Relaxed structures from a DFT study of gaseous HfF4(AsH3); name: (arsine)tetrafluorohafnium

They can include metastable forms and fragments. An ion may have rearranged or come apart. Learned potentials proposed many of the starting structures.

The neutral form of HfF4(AsH3) (1 As, 4 F, 3 H and 1 Hf atoms, singlet), relaxed in ωB97X-D3(BJ):
9
pbc="F F F"
Hf -1.288 -0.705 -0.033
F -0.11 -2.028 -0.779
F -1.668 0.814 -1.149
F -2.963 -1.626 -0.063
F -1.087 -0.354 1.847
As 1.289 0.707 0.028
H 1.352 2.113 0.553
H 2.42 0.143 0.84
H 2.054 0.935 -1.244

The cation of HfF4(AsH3) (1 As, 4 F, 3 H and 1 Hf atoms, charge +1, doublet), relaxed in ωB97X-D3(BJ):
9
pbc="F F F"
Hf -1.911 -0.48 -0.818
F -1.692 -2.029 -1.871
F -2.461 0.994 -1.855
F -3.062 -0.773 0.646
F -0.132 -0.032 -0.067
As 2.079 0.687 0.724
H 1.403 0.82 2.044
H 2.464 -0.732 0.487
H 3.31 1.546 0.708

The anion of HfF4(AsH3) (1 As, 4 F, 3 H and 1 Hf atoms, charge -1, doublet), relaxed in ωB97X-D3(BJ):
9
pbc="F F F"
Hf -1.214 -0.578 -0.067
F -0.518 -1.216 -1.809
F -2.408 0.772 -0.839
F -2.002 -2.308 0.392
F -1.346 0.112 1.786
As 1.247 0.729 0.018
H 2.239 2.047 -0.241
H 1.759 0.609 1.431
H 2.244 -0.168 -0.67

The neutral form of HfF3(AsH3) (1 As, 3 F, 3 H and 1 Hf atoms, doublet), relaxed in ωB97X-D3(BJ):
8
pbc="F F F"
Hf 0.185 -0.708 1.407
F 0.835 -2.112 0.249
F -1.623 -0.05 1.584
F 1.004 -0.844 3.136
As -0.086 0.627 -1.121
H -1.024 0.241 -2.24
H 1.158 0.762 -1.951
H -0.449 2.084 -1.065

The cation of HfF3(AsH3) (1 As, 3 F, 3 H and 1 Hf atoms, charge +1, singlet), relaxed in ωB97X-D3(BJ):
8
pbc="F F F"
Hf 0.2 -0.631 1.319
F 0.772 -2.345 0.825
F -1.505 -0.542 2.091
F 1.502 0.466 2.1
As -0.179 0.562 -1.16
H -1.19 -0.107 -2.031
H 1.038 0.615 -2.022
H -0.638 1.982 -1.122

The anion of HfF3(AsH3) (1 As, 3 F, 3 H and 1 Hf atoms, charge -1, singlet), relaxed in ωB97X-D3(BJ):
8
pbc="F F F"
Hf -1.541 -1.703 0.175
F -1.726 -3.146 -1.116
F -3.134 -0.905 0.951
F 0.229 -1.055 0.693
As 1.983 1.269 -0.194
H 1.246 1.637 1.073
H 0.723 1.17 -1.018
H 2.221 2.734 -0.566
